Relaxed point defects in BaAuGa2Ge (I4mm)

Each is one defect in a periodic cell, named by the atoms that it adds and removes. Nearby atoms may have rearranged, and its site needn't be the most stable one. Unless it was free, the lattice is the bulk crystal's, which may come from another functional.

One Ba vacancy (Au10Ba9Ga20Ge10), relaxed in r2SCAN:
49
Lattice="-9.1279 4.5639 0 -6.8459 -6.8459 -5.4443 -11.4099 -6.8459 5.4443" pbc="T T T"
Ge -9.107 -4.589 -4.277
Ge -13.716 -4.54 -4.272
Ga -11.377 -9.131 -2.781
Ga -18.255 -6.825 -2.782
Ga -13.682 -6.832 -2.781
Ga -9.054 -6.847 -2.83
Ga -11.405 -4.564 -2.784
Ga -6.852 -4.639 -2.825
Ga -15.967 -4.492 -2.827
Ga -13.757 -2.288 -2.819
Ga -9.143 -2.302 -2.788
Ga -11.417 0.002 -2.784
Au -15.97 -11.393 -1.457
Au -20.539 -6.855 -1.463
Au -11.38 -6.851 -1.491
Au -15.974 -6.819 -1.483
Au -11.435 -2.273 -1.477
Au -6.858 -2.302 -1.487
Au -11.414 2.289 -1.466
Au -15.973 -2.283 -1.403
Ba -18.26 -9.155 -0.039
Ba -22.853 -9.136 -0.04
Ba -13.694 -9.122 -0.025
Ba -18.258 -4.558 -0.017
Ba -13.684 -4.564 -0.03
Ba -9.129 -4.567 -0.023
Ba -13.689 0.007 -0.039
Ba -9.126 0.027 -0.045
Ba -4.541 -0.003 -0.029
Ge -16.009 -11.436 1.179
Ge -20.547 -6.85 1.196
Ge -15.979 -6.837 1.194
Ge -11.409 -6.838 1.167
Ge -15.968 -2.284 1.236
Ge -11.408 -2.274 1.196
Ge -6.842 -2.283 1.192
Ge -11.363 2.323 1.161
Ga -15.976 -9.13 2.665
Ga -18.259 -6.86 2.659
Ga -13.611 -6.843 2.74
Ga -15.973 -4.575 2.681
Ga -13.674 -2.284 2.665
Ga -9.135 -2.269 2.669
Ga -15.973 -0.006 2.684
Ga -11.411 -4.661 2.76
Ga -20.537 -4.465 2.753
Ga -18.343 -2.281 2.765
Au -18.254 -4.581 3.983
Au -13.698 -4.561 3.985
